Relaxed structures from a DFT study of Ti on Hf's site in HfO2 (P21/c)

They can include metastable forms and reference structures, such as a clean host or a free molecule. Learned potentials proposed many of the starting structures, and made any amorphous part.

A periodic cell (Hf47O96Ti, charge +1, net moment 1 μB), relaxed in HSE06:
144
Lattice="-4.2463 10.3485 -5.2284 4.2463 10.3485 5.2284 11.134 -5.1742 -5.2284" pbc="T T T"
Hf 7.781 7.543 -8.917
O 6.209 6.43 -7.949
O 6.696 3.915 -7.73
O 6.679 9.087 -7.716
O 8.547 1.688 -7.058
O 8.537 6.88 -7.057
O 3.39 6.878 -7.029
Hf 5.116 2.813 -6.751
Hf -0.02 7.973 -6.77
Hf 5.105 7.974 -6.741
Hf 7.339 0.209 -6.321
Hf 2.208 5.381 -6.308
Hf 7.34 5.391 -6.316
Hf 2.214 10.572 -6.32
Hf 7.335 10.565 -6.306
O 9.054 -0.897 -6.014
O 3.927 4.311 -6.008
O 9.058 4.293 -6.028
O 3.907 9.447 -5.99
O -1.192 9.478 -6.031
O 9.05 9.461 -6.021
O 10.92 6.493 -5.363
O 10.899 -3.834 -5.338
O 5.773 1.333 -5.346
O 10.877 1.329 -5.337
O 0.648 6.516 -5.338
O 5.768 6.505 -5.334
O 0.645 11.692 -5.345
O 5.765 11.682 -5.338
O 10.911 11.676 -5.349
O 6.248 3.85 -5.115
O 1.124 9.025 -5.114
O 6.234 9.025 -5.083
O 8.082 0.881 -4.436
O 2.947 6.059 -4.366
O 8.091 6.064 -4.44
O -2.168 11.226 -4.429
O 2.955 11.226 -4.434
O 8.095 11.241 -4.436
Hf 9.777 -0.213 -4.123
Hf 4.679 4.97 -4.126
Hf 9.797 4.958 -4.142
Hf -0.461 10.139 -4.148
Hf 4.659 10.133 -4.124
Hf 9.801 10.129 -4.142
Hf 9.8 15.308 -4.14
Hf 6.899 2.378 -3.706
Hf 12.017 2.378 -3.69
Hf 6.894 7.539 -3.693
Hf 12.037 7.529 -3.723
Hf 1.786 7.598 -3.735
Hf 1.769 12.727 -3.706
Hf 6.904 12.724 -3.701
Hf 12.031 12.717 -3.705
O 8.601 -1.701 -3.387
O 3.489 3.46 -3.416
O 8.614 3.469 -3.411
O -1.618 8.631 -3.411
O 8.598 8.658 -3.4
O -1.635 13.834 -3.43
O 3.481 13.812 -3.405
O 8.611 13.83 -3.398
O 3.525 8.628 -3.325
O 5.323 1.27 -2.729
O 10.452 1.255 -2.722
O 0.309 6.43 -2.695
O 10.459 6.43 -2.744
O 5.3 6.464 -2.713
O 0.211 11.59 -2.728
O 5.346 11.593 -2.726
O 10.464 11.605 -2.731
O 5.324 16.778 -2.731
O 5.8 -1.249 -2.501
O 0.657 3.897 -2.49
O 5.802 3.936 -2.506
O 10.927 3.915 -2.496
O 0.708 9.068 -2.496
O 10.94 9.082 -2.509
O 0.683 14.26 -2.501
O 5.798 14.268 -2.49
O 5.773 9.065 -2.434
O 12.78 6.85 -1.851
O 2.508 1.73 -1.802
O 7.647 1.702 -1.825
O 12.779 1.694 -1.827
O 2.663 6.909 -1.757
O 7.655 6.876 -1.828
O 2.544 12.009 -1.836
O 7.652 12.07 -1.813
O 2.518 17.228 -1.829
Hf -0.917 2.78 -1.534
Hf 4.234 2.809 -1.538
Hf 9.349 2.809 -1.519
Hf -0.899 7.975 -1.523
Hf 9.365 7.978 -1.534
Ti 4.343 8.087 -1.505
Hf 4.235 13.145 -1.526
Hf -0.89 13.158 -1.531
Hf 1.332 0.215 -1.085
Hf 6.437 5.422 -1.097
Hf 11.581 5.382 -1.084
Hf 1.336 10.549 -1.104
Hf 6.478 10.578 -1.077
Hf 1.342 15.735 -1.092
Hf 1.267 5.318 -1.043
O 8.156 4.297 -0.796
O 13.294 4.282 -0.784
O 3.049 4.358 -0.846
O 3.081 9.295 -0.833
O 8.183 9.473 -0.795
O 3.052 14.633 -0.787
O 4.881 6.612 -0.169
O 10.012 6.503 -0.118
O 4.884 11.673 -0.116
O 10.482 3.848 0.12
O 0.244 3.857 0.119
O 5.337 3.871 0.108
O 0.244 9.014 0.11
O 5.371 9.038 0.09
O 10.497 9.015 0.113
O 0.238 14.184 0.11
O 5.366 14.193 0.126
O 0.242 19.369 0.111
O 2.111 11.199 0.746
O 7.179 6.048 0.792
O 2.068 6.072 0.768
O 12.34 6.069 0.787
O 7.204 11.224 0.806
O 2.099 16.406 0.793
Hf 3.786 4.985 1.073
Hf 8.904 4.96 1.081
Hf 3.813 10.111 1.093
Hf 8.928 10.134 1.086
Hf 3.801 15.308 1.09
Hf 11.142 7.543 1.531
Hf 6.017 7.554 1.511
Hf 6.021 12.717 1.531
O 7.734 8.639 1.809
O 2.598 8.651 1.828
O 2.608 13.806 1.808
O 4.449 6.428 2.478
O 4.449 11.582 2.497
O 4.928 9.085 2.72
Hf 3.349 7.974 3.701

A periodic cell (Hf47O96Ti), relaxed in HSE06:
144
Lattice="-4.2463 10.3485 -5.2284 4.2463 10.3485 5.2284 11.134 -5.1742 -5.2284" pbc="T T T"
Hf 7.786 7.551 -8.929
O 6.213 6.432 -7.96
O 6.685 3.915 -7.726
O 6.683 9.091 -7.721
O 8.538 1.697 -7.054
O 3.401 6.874 -7.055
O 8.534 6.88 -7.055
Hf 5.103 2.799 -6.755
Hf -0.02 7.969 -6.762
Hf 5.11 7.976 -6.752
Hf 7.341 0.212 -6.317
Hf 2.213 5.386 -6.32
Hf 7.338 5.393 -6.315
Hf 2.215 10.557 -6.31
Hf 7.336 10.568 -6.31
O 9.053 -0.891 -6.02
O 3.923 4.293 -6.024
O 9.054 4.293 -6.022
O 3.91 9.438 -5.987
O -1.194 9.469 -6.022
O 9.05 9.465 -6.021
O 10.91 6.498 -5.356
O 10.902 -3.837 -5.344
O 5.771 1.329 -5.345
O 10.897 1.335 -5.346
O 0.642 6.502 -5.346
O 5.767 6.507 -5.349
O 0.649 11.683 -5.343
O 5.762 11.679 -5.337
O 10.904 11.678 -5.349
O 6.244 3.844 -5.113
O 1.123 9.012 -5.103
O 6.238 9.025 -5.093
O 8.091 0.885 -4.441
O 2.958 6.057 -4.432
O 8.085 6.064 -4.437
O -2.161 11.231 -4.433
O 2.956 11.216 -4.422
O 8.092 11.238 -4.439
Hf 9.8 -0.212 -4.14
Hf 4.676 4.963 -4.136
Hf 9.791 4.962 -4.141
Hf -0.451 10.13 -4.142
Hf 4.672 10.123 -4.115
Hf 9.797 10.127 -4.141
Hf 9.8 15.307 -4.139
Hf 6.897 2.371 -3.702
Hf 12.024 2.377 -3.697
Hf 1.791 7.548 -3.696
Hf 6.872 7.543 -3.68
Hf 12.041 7.535 -3.713
Hf 1.773 12.724 -3.706
Hf 6.899 12.719 -3.697
Hf 12.028 12.718 -3.701
O 8.607 -1.694 -3.398
O 3.485 3.468 -3.409
O 8.611 3.468 -3.408
O -1.633 8.639 -3.407
O 8.595 8.658 -3.398
O -1.633 13.827 -3.413
O 3.482 13.814 -3.41
O 8.609 13.821 -3.407
O 3.501 8.624 -3.339
O 5.327 1.255 -2.729
O 10.455 1.257 -2.727
O 0.252 6.435 -2.718
O 5.326 6.42 -2.742
O 10.463 6.433 -2.74
O 0.208 11.6 -2.728
O 5.333 11.592 -2.727
O 10.46 11.602 -2.732
O 5.324 16.778 -2.738
O 5.802 -1.259 -2.496
O 0.678 3.921 -2.496
O 5.802 3.912 -2.499
O 10.926 3.918 -2.497
O 5.739 9.049 -2.453
O 0.686 9.088 -2.494
O 10.937 9.085 -2.505
O 0.683 14.266 -2.5
O 5.797 14.263 -2.5
O 2.52 1.709 -1.817
O 7.649 1.693 -1.82
O 12.774 1.704 -1.821
O 2.6 6.917 -1.794
O 7.658 6.873 -1.826
O 12.786 6.866 -1.838
O 2.532 12.032 -1.829
O 7.642 12.046 -1.819
O 2.516 17.228 -1.829
Hf -0.889 2.804 -1.53
Hf 4.236 2.803 -1.53
Hf 9.347 2.811 -1.52
Hf -0.895 7.979 -1.523
Ti 4.132 8.022 -1.544
Hf 9.359 7.979 -1.534
Hf 4.236 13.149 -1.527
Hf -0.892 13.157 -1.53
Hf 1.337 0.217 -1.084
Hf 1.349 5.398 -1.082
Hf 6.419 5.428 -1.106
Hf 11.587 5.39 -1.089
Hf 6.44 10.535 -1.084
Hf 1.334 10.56 -1.098
Hf 1.34 15.741 -1.093
O 3.048 4.303 -0.805
O 8.153 4.299 -0.8
O 13.298 4.289 -0.79
O 3.089 9.386 -0.829
O 8.17 9.463 -0.793
O 3.048 14.635 -0.792
O 4.853 6.582 -0.173
O 10.015 6.506 -0.121
O 4.882 11.679 -0.118
O 10.48 3.847 0.116
O 0.248 3.857 0.113
O 5.355 3.86 0.113
O 0.242 9.021 0.114
O 5.368 9.044 0.129
O 10.491 9.019 0.113
O 0.236 14.187 0.114
O 5.366 14.191 0.115
O 0.238 19.368 0.118
O 2.072 6.057 0.794
O 7.176 6.058 0.782
O 12.339 6.065 0.786
O 2.1 11.211 0.762
O 7.203 11.226 0.795
O 2.09 16.406 0.793
Hf 3.793 4.976 1.075
Hf 8.899 4.963 1.071
Hf 3.817 10.12 1.093
Hf 8.915 10.132 1.086
Hf 3.802 15.309 1.085
Hf 11.144 7.546 1.525
Hf 6.004 7.56 1.498
Hf 6.025 12.718 1.525
O 2.603 8.648 1.821
O 7.731 8.64 1.816
O 2.614 13.812 1.813
O 4.448 6.434 2.483
O 4.455 11.598 2.497
O 4.922 9.091 2.736
Hf 3.351 7.976 3.702

A periodic cell (Hf47O96Ti, charge -1, net moment 1 μB), relaxed in HSE06:
144
Lattice="-4.2463 10.3485 -5.2284 4.2463 10.3485 5.2284 11.134 -5.1742 -5.2284" pbc="T T T"
Hf 7.812 7.544 -8.898
O 6.198 6.435 -7.96
O 6.688 3.923 -7.73
O 6.681 9.092 -7.725
O 8.528 6.869 -7.051
O 8.53 1.7 -7.05
O 3.398 6.881 -7.046
Hf 5.122 2.803 -6.759
Hf -0.027 7.971 -6.753
Hf 5.116 7.976 -6.754
Hf 7.341 0.213 -6.32
Hf 2.213 5.388 -6.313
Hf 7.361 5.409 -6.324
Hf 7.375 10.543 -6.309
Hf 2.212 10.567 -6.309
O 9.054 -0.886 -6.022
O 3.927 4.292 -6.026
O 9.052 4.283 -6.019
O -1.201 9.467 -6.026
O 3.923 9.465 -6.022
O 9.066 9.454 -6.014
O 10.897 -3.847 -5.345
O 5.771 1.325 -5.347
O 10.897 1.328 -5.345
O 0.644 6.507 -5.343
O 5.767 6.504 -5.344
O 10.883 6.51 -5.329
O 0.638 11.681 -5.347
O 5.775 11.674 -5.345
O 10.896 11.686 -5.346
O 6.239 3.834 -5.113
O 1.116 9.018 -5.108
O 6.239 9.015 -5.109
O 8.089 0.879 -4.437
O 8.075 6.045 -4.423
O 2.961 6.055 -4.433
O -2.165 11.225 -4.441
O 2.957 11.231 -4.434
O 8.093 11.226 -4.432
Hf 9.809 4.977 -4.151
Hf 9.808 10.108 -4.165
Hf 9.806 -0.22 -4.139
Hf 4.679 4.958 -4.145
Hf -0.45 10.137 -4.131
Hf 4.668 10.139 -4.144
Hf 9.806 15.313 -4.141
Hf 6.91 2.374 -3.704
Hf 12.027 2.371 -3.702
Hf 1.771 7.546 -3.697
Hf 6.899 7.545 -3.699
Hf 12.009 7.554 -3.727
Hf 1.747 12.728 -3.68
Hf 6.906 12.715 -3.706
Hf 12.029 12.714 -3.706
O 8.608 -1.703 -3.405
O 3.486 3.471 -3.408
O 8.62 3.465 -3.41
O -1.641 8.642 -3.407
O 3.486 8.64 -3.408
O 8.606 8.641 -3.397
O -1.615 13.801 -3.392
O 3.493 13.811 -3.412
O 8.617 13.817 -3.412
O 5.333 1.258 -2.731
O 10.46 1.256 -2.734
O 0.204 6.425 -2.729
O 5.327 6.429 -2.729
O 10.45 6.435 -2.721
O 0.211 11.59 -2.738
O 5.335 11.605 -2.731
O 10.461 11.603 -2.732
O 5.327 16.776 -2.728
O 5.798 -1.258 -2.495
O 0.679 3.913 -2.495
O 5.806 3.918 -2.502
O 10.935 3.923 -2.5
O 0.675 9.086 -2.493
O 5.8 9.094 -2.495
O 10.928 9.086 -2.494
O 0.704 14.271 -2.526
O 5.81 14.266 -2.5
O 2.522 1.705 -1.823
O 7.65 1.704 -1.82
O 12.773 1.713 -1.817
O 2.519 6.876 -1.815
O 7.642 6.882 -1.813
O 12.772 6.879 -1.825
O 2.532 12.053 -1.821
O 7.651 12.055 -1.819
O 2.512 17.221 -1.82
Ti -0.92 13.165 -1.569
Hf -0.897 2.796 -1.527
Hf 4.235 2.804 -1.527
Hf 9.367 2.798 -1.531
Hf -0.892 7.977 -1.525
Hf 4.223 7.986 -1.52
Hf 9.358 7.976 -1.525
Hf 4.232 13.152 -1.532
Hf 1.333 0.216 -1.088
Hf 1.335 5.381 -1.079
Hf 6.457 5.389 -1.085
Hf 11.59 5.394 -1.09
Hf 1.296 10.603 -1.09
Hf 6.462 10.565 -1.087
Hf 1.307 15.702 -1.093
O 3.044 4.285 -0.785
O 8.176 4.294 -0.798
O 13.302 4.297 -0.795
O 3.034 9.474 -0.797
O 8.172 9.468 -0.789
O 3.054 14.646 -0.799
O 4.89 6.508 -0.112
O 10.016 6.504 -0.111
O 4.895 11.682 -0.118
O 0.239 3.842 0.122
O 5.365 3.843 0.104
O 10.493 3.841 0.114
O 0.237 9.016 0.115
O 5.36 9.021 0.116
O 10.489 9.016 0.12
O 0.264 14.215 0.128
O 5.367 14.194 0.117
O 0.239 19.367 0.114
O 2.076 6.046 0.806
O 7.206 6.052 0.796
O 12.333 6.057 0.796
O 2.084 11.245 0.787
O 7.209 11.231 0.796
O 2.083 16.405 0.793
Hf 3.797 4.941 1.109
Hf 8.918 4.952 1.086
Hf 3.78 10.136 1.076
Hf 8.92 10.132 1.091
Hf 3.785 15.306 1.086
Hf 6.014 7.541 1.532
Hf 11.144 7.545 1.532
Hf 6.019 12.722 1.528
O 2.604 8.645 1.819
O 7.73 8.639 1.818
O 2.609 13.814 1.818
O 4.437 6.434 2.501
O 4.45 11.604 2.495
O 4.923 9.092 2.729
Hf 3.355 7.977 3.703

A periodic cell (Hf47O96Ti, charge +1, net moment 1 μB), relaxed in DD-r2SCAN (22% exact exchange):
144
Lattice="-4.2408 10.328 -5.2028 4.2408 10.328 5.2028 11.0645 -5.164 -5.2028" pbc="T T T"
Hf 7.715 7.532 -8.872
O 6.148 6.416 -7.903
O 6.647 3.911 -7.696
O 6.63 9.072 -7.682
O 8.47 1.706 -7.005
O 3.337 6.886 -6.976
O 8.461 6.886 -7.004
Hf 5.073 2.806 -6.716
Hf -0.039 7.956 -6.736
Hf 5.062 7.956 -6.707
Hf 7.283 0.206 -6.289
Hf 2.177 5.368 -6.277
Hf 7.284 5.377 -6.284
Hf 7.279 10.541 -6.274
Hf 2.182 10.55 -6.29
O 9.006 -0.874 -6.002
O 3.904 4.323 -5.994
O 9.01 4.305 -6.016
O -1.19 9.481 -6.019
O 3.884 9.45 -5.979
O 9.002 9.463 -6.008
O 10.823 -3.825 -5.306
O 5.722 1.333 -5.314
O 10.803 1.328 -5.306
O 0.622 6.505 -5.307
O 5.718 6.495 -5.3
O 10.845 6.482 -5.33
O 0.618 11.672 -5.314
O 5.714 11.662 -5.306
O 10.834 11.655 -5.316
O 6.208 3.842 -5.094
O 1.109 9.006 -5.096
O 6.194 9.005 -5.063
O 8.014 0.861 -4.396
O 8.023 6.032 -4.399
O -2.186 11.183 -4.388
O 2.912 11.186 -4.395
O 8.027 11.199 -4.393
O 2.905 6.028 -4.328
Hf 9.718 -0.209 -4.101
Hf 4.642 4.966 -4.104
Hf 9.739 4.952 -4.121
Hf -0.47 10.123 -4.127
Hf 4.625 10.118 -4.104
Hf 9.742 10.114 -4.121
Hf 9.741 15.282 -4.118
Hf 6.852 2.379 -3.688
Hf 11.946 2.376 -3.67
Hf 6.847 7.529 -3.674
Hf 11.965 7.518 -3.704
Hf 1.765 7.586 -3.722
Hf 1.746 12.706 -3.688
Hf 6.857 12.704 -3.682
Hf 11.96 12.696 -3.686
O 8.563 -1.717 -3.387
O 3.476 3.433 -3.417
O 8.575 3.444 -3.412
O -1.605 8.594 -3.412
O 8.56 8.62 -3.401
O -1.622 13.786 -3.431
O 3.468 13.765 -3.405
O 8.573 13.784 -3.397
O 3.509 8.597 -3.324
O 5.282 1.268 -2.71
O 10.385 1.251 -2.703
O 0.294 6.418 -2.677
O 10.393 6.417 -2.724
O 5.253 6.457 -2.688
O 0.195 11.564 -2.709
O 5.305 11.57 -2.707
O 10.397 11.581 -2.711
O 5.283 16.744 -2.711
O 5.77 -1.243 -2.493
O 0.651 3.892 -2.482
O 5.771 3.935 -2.498
O 10.871 3.911 -2.488
O 0.706 9.05 -2.487
O 10.885 9.067 -2.501
O 0.678 14.235 -2.493
O 5.768 14.243 -2.483
O 5.747 9.052 -2.429
O 2.474 1.75 -1.773
O 7.589 1.721 -1.797
O 12.696 1.712 -1.796
O 7.596 6.884 -1.799
O 12.697 6.857 -1.823
O 2.513 12.003 -1.811
O 7.593 12.07 -1.784
O 2.485 17.215 -1.8
O 2.634 6.91 -1.732
Hf -0.916 2.771 -1.525
Hf 4.208 2.803 -1.529
Hf 9.3 2.801 -1.511
Hf -0.897 7.956 -1.515
Hf 9.316 7.959 -1.525
Ti 4.329 8.07 -1.497
Hf -0.888 13.128 -1.523
Hf 4.211 13.116 -1.518
Hf 1.32 0.212 -1.08
Hf 6.4 5.409 -1.089
Hf 11.519 5.369 -1.078
Hf 1.328 10.524 -1.097
Hf 6.443 10.557 -1.071
Hf 1.33 15.701 -1.085
Hf 1.254 5.303 -1.038
O 3.046 4.376 -0.863
O 8.126 4.31 -0.808
O 13.24 4.294 -0.796
O 3.073 9.293 -0.84
O 8.155 9.477 -0.809
O 3.048 14.624 -0.8
O 4.848 6.601 -0.159
O 9.956 6.493 -0.112
O 4.854 11.651 -0.11
O 0.247 3.845 0.115
O 10.436 3.839 0.116
O 5.316 3.861 0.103
O 0.249 8.994 0.106
O 5.353 9.017 0.084
O 10.452 8.996 0.108
O 0.243 14.155 0.105
O 5.346 14.163 0.121
O 0.247 19.329 0.106
O 2.045 6.039 0.786
O 7.13 6.016 0.808
O 12.267 6.038 0.803
O 2.09 11.161 0.76
O 7.155 11.182 0.822
O 2.076 16.354 0.808
Hf 3.772 4.981 1.068
Hf 8.864 4.955 1.077
Hf 3.798 10.093 1.087
Hf 8.889 10.119 1.082
Hf 3.787 15.281 1.086
Hf 5.99 7.543 1.506
Hf 11.089 7.532 1.524
Hf 5.993 12.696 1.524
O 2.603 8.617 1.807
O 7.716 8.602 1.782
O 2.614 13.76 1.783
O 4.427 6.414 2.474
O 4.427 11.558 2.491
O 4.918 9.07 2.702
Hf 3.345 7.956 3.686

A periodic cell (Hf47O96Ti), relaxed in DD-r2SCAN (22% exact exchange):
144
Lattice="-4.2408 10.328 -5.2028 4.2408 10.328 5.2028 11.0645 -5.164 -5.2028" pbc="T T T"
Hf 7.72 7.54 -8.884
O 6.152 6.418 -7.913
O 6.635 3.91 -7.691
O 6.633 9.075 -7.687
O 8.461 1.714 -7
O 3.348 6.881 -7
O 8.457 6.886 -7
Hf 5.06 2.791 -6.719
Hf -0.039 7.951 -6.726
Hf 5.066 7.958 -6.717
Hf 7.284 0.209 -6.285
Hf 2.181 5.373 -6.288
Hf 7.281 5.38 -6.281
Hf 2.183 10.534 -6.279
Hf 7.279 10.544 -6.277
O 9.004 -0.869 -6.007
O 3.9 4.306 -6.009
O 9.004 4.305 -6.009
O 3.886 9.441 -5.974
O -1.192 9.472 -6.009
O 9.002 9.466 -6.007
O 10.826 -3.827 -5.31
O 5.72 1.329 -5.312
O 10.821 1.335 -5.313
O 0.616 6.492 -5.312
O 5.714 6.497 -5.313
O 10.835 6.487 -5.322
O 0.622 11.662 -5.31
O 5.711 11.658 -5.304
O 10.827 11.657 -5.315
O 6.203 3.836 -5.09
O 1.108 8.992 -5.082
O 6.198 9.005 -5.072
O 8.023 0.864 -4.399
O 2.914 6.025 -4.391
O 8.017 6.033 -4.395
O -2.179 11.189 -4.392
O 2.913 11.174 -4.381
O 8.024 11.196 -4.397
Hf 9.741 -0.208 -4.118
Hf 4.64 4.958 -4.112
Hf 9.733 4.956 -4.119
Hf -0.461 10.114 -4.119
Hf 4.637 10.107 -4.093
Hf 9.738 10.11 -4.119
Hf 9.741 15.281 -4.116
Hf 6.85 2.371 -3.683
Hf 11.952 2.376 -3.677
Hf 1.769 7.538 -3.676
Hf 6.825 7.533 -3.659
Hf 11.97 7.523 -3.693
Hf 1.75 12.702 -3.686
Hf 6.851 12.698 -3.678
Hf 11.956 12.697 -3.682
O 8.568 -1.71 -3.397
O 3.472 3.441 -3.409
O 8.572 3.442 -3.407
O -1.622 8.603 -3.407
O 8.556 8.621 -3.397
O -1.622 13.78 -3.412
O 3.469 13.767 -3.409
O 8.57 13.775 -3.405
O 3.488 8.587 -3.34
O 5.285 1.252 -2.709
O 10.388 1.253 -2.707
O 0.235 6.422 -2.698
O 5.276 6.414 -2.715
O 10.397 6.419 -2.719
O 0.192 11.575 -2.708
O 5.292 11.568 -2.707
O 10.393 11.578 -2.711
O 5.283 16.743 -2.717
O 5.771 -1.253 -2.488
O 0.674 3.916 -2.487
O 5.772 3.911 -2.491
O 10.871 3.913 -2.488
O 0.681 9.072 -2.486
O 10.882 9.07 -2.496
O 0.678 14.24 -2.491
O 5.767 14.238 -2.491
O 5.713 9.036 -2.446
O 2.487 1.727 -1.788
O 7.59 1.711 -1.791
O 12.692 1.72 -1.792
O 2.57 6.92 -1.768
O 7.599 6.88 -1.797
O 12.704 6.872 -1.809
O 2.501 12.028 -1.801
O 7.584 12.044 -1.79
O 2.483 17.215 -1.799
Hf -0.888 2.795 -1.521
Hf 4.211 2.795 -1.521
Hf 9.298 2.802 -1.511
Hf -0.894 7.961 -1.514
Ti 4.117 7.995 -1.536
Hf 9.31 7.96 -1.524
Hf -0.891 13.126 -1.52
Hf 4.212 13.12 -1.517
Hf 1.325 0.213 -1.078
Hf 1.337 5.384 -1.075
Hf 6.383 5.413 -1.097
Hf 11.525 5.376 -1.081
Hf 1.326 10.533 -1.091
Hf 6.404 10.512 -1.078
Hf 1.327 15.706 -1.086
O 3.044 4.314 -0.816
O 8.123 4.31 -0.811
O 13.243 4.3 -0.8
O 3.083 9.384 -0.84
O 8.142 9.465 -0.805
O 3.044 14.627 -0.804
O 4.82 6.569 -0.163
O 9.958 6.495 -0.113
O 4.851 11.657 -0.111
O 0.253 3.847 0.109
O 10.435 3.838 0.112
O 5.334 3.85 0.109
O 0.246 9.001 0.111
O 5.346 9.02 0.121
O 10.446 9 0.109
O 0.242 14.157 0.11
O 5.345 14.16 0.112
O 0.243 19.328 0.114
O 2.05 6.026 0.809
O 7.127 6.026 0.8
O 12.266 6.034 0.802
O 2.079 11.171 0.776
O 7.154 11.183 0.812
O 2.067 16.353 0.81
Hf 3.779 4.97 1.073
Hf 8.859 4.957 1.069
Hf 3.802 10.101 1.086
Hf 8.875 10.116 1.083
Hf 3.787 15.282 1.083
Hf 5.977 7.549 1.494
Hf 11.091 7.535 1.519
Hf 5.996 12.696 1.519
O 2.607 8.613 1.799
O 7.712 8.602 1.79
O 2.62 13.765 1.789
O 4.426 6.419 2.479
O 4.433 11.572 2.491
O 4.912 9.074 2.718
Hf 3.346 7.957 3.686

A periodic cell (Hf47O96Ti, charge -1, net moment 1 μB), relaxed in DD-r2SCAN (22% exact exchange):
144
Lattice="-4.2408 10.328 -5.2028 4.2408 10.328 5.2028 11.0645 -5.164 -5.2028" pbc="T T T"
Hf 7.747 7.533 -8.854
O 6.137 6.42 -7.915
O 6.64 3.918 -7.697
O 6.632 9.077 -7.692
O 8.453 1.718 -6.997
O 3.347 6.889 -6.993
O 8.449 6.877 -6.999
Hf 5.079 2.795 -6.726
Hf -0.045 7.953 -6.719
Hf 5.073 7.958 -6.721
Hf 7.284 0.211 -6.289
Hf 2.182 5.375 -6.282
Hf 7.304 5.397 -6.292
Hf 2.181 10.543 -6.278
Hf 7.319 10.519 -6.278
O 9.006 -0.862 -6.01
O 3.904 4.305 -6.014
O 9.004 4.296 -6.007
O -1.198 9.469 -6.014
O 3.9 9.468 -6.01
O 9.015 9.455 -6
O 10.822 -3.836 -5.313
O 5.72 1.325 -5.315
O 10.822 1.329 -5.313
O 0.619 6.496 -5.31
O 5.716 6.495 -5.312
O 10.81 6.502 -5.3
O 0.613 11.66 -5.315
O 5.724 11.655 -5.313
O 10.821 11.665 -5.314
O 6.2 3.826 -5.093
O 1.102 8.999 -5.088
O 6.199 8.996 -5.089
O 8.022 0.858 -4.397
O 2.92 6.024 -4.393
O 8.008 6.015 -4.383
O -2.182 11.183 -4.401
O 2.915 11.189 -4.394
O 8.025 11.185 -4.391
Hf 9.747 -0.215 -4.118
Hf 4.645 4.953 -4.125
Hf 9.749 4.971 -4.13
Hf -0.459 10.122 -4.11
Hf 4.635 10.123 -4.123
Hf 9.748 10.092 -4.145
Hf 9.747 15.287 -4.12
Hf 6.863 2.373 -3.686
Hf 11.955 2.37 -3.684
Hf 1.75 7.535 -3.679
Hf 6.853 7.535 -3.681
Hf 11.938 7.543 -3.708
Hf 1.727 12.706 -3.663
Hf 6.86 12.695 -3.688
Hf 11.957 12.693 -3.688
O 8.569 -1.718 -3.406
O 3.473 3.445 -3.409
O 8.582 3.439 -3.411
O -1.628 8.605 -3.408
O 3.473 8.604 -3.409
O 8.567 8.605 -3.395
O -1.601 13.753 -3.392
O 3.48 13.763 -3.413
O 8.579 13.77 -3.413
O 5.292 1.254 -2.712
O 10.394 1.252 -2.715
O 0.188 6.412 -2.709
O 5.286 6.416 -2.709
O 10.384 6.421 -2.703
O 0.195 11.567 -2.719
O 5.295 11.581 -2.712
O 10.395 11.578 -2.714
O 5.286 16.741 -2.709
O 5.769 -1.252 -2.487
O 0.675 3.909 -2.487
O 5.777 3.913 -2.495
O 10.881 3.918 -2.492
O 0.671 9.071 -2.485
O 5.771 9.079 -2.487
O 10.874 9.071 -2.487
O 0.703 14.248 -2.518
O 5.781 14.241 -2.492
O 2.49 1.722 -1.796
O 7.593 1.722 -1.793
O 12.69 1.731 -1.789
O 2.487 6.883 -1.788
O 7.585 6.89 -1.785
O 12.69 6.887 -1.797
O 2.5 12.05 -1.793
O 7.593 12.052 -1.792
O 2.48 17.208 -1.793
Ti -0.912 13.134 -1.56
Hf -0.896 2.789 -1.519
Hf 4.211 2.796 -1.519
Hf 9.318 2.79 -1.522
Hf -0.891 7.959 -1.517
Hf 4.2 7.967 -1.513
Hf 9.309 7.958 -1.516
Hf 4.209 13.124 -1.523
Hf 1.322 0.213 -1.082
Hf 1.323 5.369 -1.073
Hf 6.42 5.376 -1.08
Hf 11.528 5.381 -1.084
Hf 6.425 10.542 -1.082
Hf 1.286 10.577 -1.085
Hf 1.297 15.67 -1.088
O 3.041 4.298 -0.799
O 8.148 4.306 -0.811
O 13.249 4.31 -0.809
O 3.031 9.475 -0.81
O 8.143 9.47 -0.802
O 3.051 14.638 -0.812
O 4.859 6.497 -0.106
O 9.96 6.494 -0.105
O 4.863 11.661 -0.111
O 0.245 3.833 0.117
O 5.346 3.833 0.099
O 10.448 3.832 0.109
O 0.243 8.998 0.11
O 5.341 9.001 0.111
O 10.445 8.997 0.114
O 0.267 14.183 0.12
O 5.347 14.164 0.112
O 0.244 19.327 0.109
O 2.054 6.014 0.821
O 7.159 6.02 0.81
O 12.26 6.025 0.811
O 2.061 11.201 0.804
O 7.161 11.189 0.811
O 2.061 16.353 0.809
Hf 3.784 4.935 1.104
Hf 8.879 4.946 1.082
Hf 3.767 10.119 1.073
Hf 8.881 10.117 1.086
Hf 3.771 15.28 1.082
Hf 5.988 7.53 1.524
Hf 11.092 7.534 1.524
Hf 5.992 12.7 1.52
O 2.611 8.607 1.792
O 7.712 8.602 1.791
O 2.616 13.767 1.791
O 4.417 6.42 2.494
O 4.428 11.58 2.489
O 4.913 9.077 2.71
Hf 3.35 7.959 3.686
